Relaxed crystal structures

K3PdH5 (P4/mbm), relaxed in r2SCAN:
{"group": "P4/mbm", "cell": {"a": 7.338, "c": 5.794}, "sites": [["K", "2a", 0, 0, 0], ["K", "4h", 0.1834, 0.6834, 0.5], ["Pd", "2d", 0, 0.5, 0], ["H", "2b", 0, 0, 0.5], ["H", "8k", 0.3868, 0.8868, 0.1986]]}

Na3BeH5 (I4/mcm), relaxed in r2SCAN:
{"group": "I4/mcm", "cell": {"a": 6.433, "c": 9.521}, "sites": [["Na", "4a", 0, 0, 0.25], ["Na", "8h", 0.679, 0.179, 0], ["Be", "4b", 0, 0.5, 0.25], ["H", "4c", 0, 0, 0], ["H", "16l", 0.1267, 0.6267, 0.1604]]}

Li3BeH5 (I4/mcm), relaxed in r2SCAN:
{"group": "I4/mcm", "cell": {"a": 5.663, "c": 8.668}, "sites": [["Li", "4a", 0, 0, 0.25], ["Li", "8h", 0.6836, 0.1836, 0], ["Be", "4b", 0, 0.5, 0.25], ["H", "4c", 0, 0, 0], ["H", "16l", 0.1387, 0.6387, 0.1508]]}

Li3MnH5 (Cm), relaxed in r2SCAN:
{"group": "Cm", "cell": {"a": 9.358, "b": 3.78, "c": 6.412, "beta": 132.47}, "sites": [["Mn", "2a", 0, 0, 0], ["Li", "2a", 0.3611, 0, 0.1619], ["Li", "2a", 0.8326, 0, 0.444], ["Li", "2a", 0.192, 0, 0.6084], ["H", "2a", 0.4701, 0, 0.0002], ["H", "2a", 0.9349, 0, 0.24], ["H", "2a", 0.2603, 0, 0.3418], ["H", "2a", 0.7513, 0, 0.644], ["H", "2a", 0.0934, 0, 0.8141]]}

Li3FeH5 (Imm2), relaxed in r2SCAN:
{"group": "Imm2", "cell": {"a": 3.289, "b": 6.958, "c": 5.976}, "sites": [["Li", "2a", 0, 0, 0], ["Li", "4d", 0, 0.203, 0.4237], ["Fe", "2b", 0, 0.5, 0.1366], ["H", "2a", 0, 0, 0.6539], ["H", "2b", 0, 0.5, 0.404], ["H", "2b", 0, 0.5, 0.8695], ["H", "4d", 0, 0.268, 0.1185]]}
